Relaxed crystal structures

Li3Mn4O8 (C2/m), relaxed in r2SCAN:
{"group": "C2/m", "cell": {"a": 10.508, "b": 5.702, "c": 5.661, "beta": 122.57}, "sites": [["Li", "2a", 0, 0, 0], ["Li", "4e", 0.25, 0.25, 0], ["Mn", "2b", 0, 0.5, 0], ["Mn", "2d", 0, 0.5, 0.5], ["Mn", "4f", 0.25, 0.25, 0.5], ["O", "4i", 0.2439, 0, 0.2703], ["O", "4i", 0.2822, 0, 0.7661], ["O", "8j", 0.0038, 0.2772, 0.7581]]}

Li2Mn2O5 (P-1), relaxed in r2SCAN:
{"group": "P-1", "cell": {"a": 5.035, "b": 5.681, "c": 6.205, "alpha": 103.19, "beta": 75.49, "gamma": 106.59}, "sites": [["Mn", "2i", 0.7091, 0.9489, 0.0915], ["Mn", "2i", 0.5142, 0.7478, 0.4951], ["Li", "2i", 0.272, 0.545, 0.9183], ["Li", "2i", 0.0854, 0.362, 0.3114], ["O", "2i", 0.2422, 0.4651, 0.5774], ["O", "2i", 0.0069, 0.2234, 0.0112], ["O", "2i", 0.7578, 0.048, 0.3944], ["O", "2i", 0.5613, 0.8496, 0.8161], ["O", "2i", 0.4499, 0.6727, 0.2067]]}

Li4Mn3O8 (F222), relaxed in r2SCAN:
{"group": "F222", "cell": {"a": 5.642, "b": 11.1, "c": 8.183}, "sites": [["Mn", "4a", 0, 0, 0], ["Mn", "8i", 0.25, 0.1236, 0.25], ["Li", "8f", 0, 0.261, 0], ["Li", "8i", 0.25, 0.6305, 0.25], ["O", "8g", 0, 0, 0.2309], ["O", "8j", 0.0266, 0.25, 0.25], ["O", "16k", 0.2328, 0.1205, 0.0217]]}

Li2Mn2O5 (P-1), relaxed in r2SCAN:
{"group": "P-1", "cell": {"a": 5.068, "b": 5.717, "c": 6.165, "alpha": 76.49, "beta": 83.92, "gamma": 107.44}, "sites": [["Mn", "1a", 0, 0, 0], ["Mn", "1c", 0, 0.5, 0], ["Mn", "2i", 0.213, 0.9003, 0.5905], ["Li", "2i", 0.6002, 0.6738, 0.8071], ["Li", "2i", 0.7826, 0.5818, 0.4157], ["O", "2i", 0.0596, 0.9533, 0.3102], ["O", "2i", 0.2591, 0.8436, 0.8982], ["O", "2i", 0.498, 0.778, 0.5129], ["O", "2i", 0.7461, 0.661, 0.084], ["O", "2i", 0.9408, 0.5773, 0.6993]]}
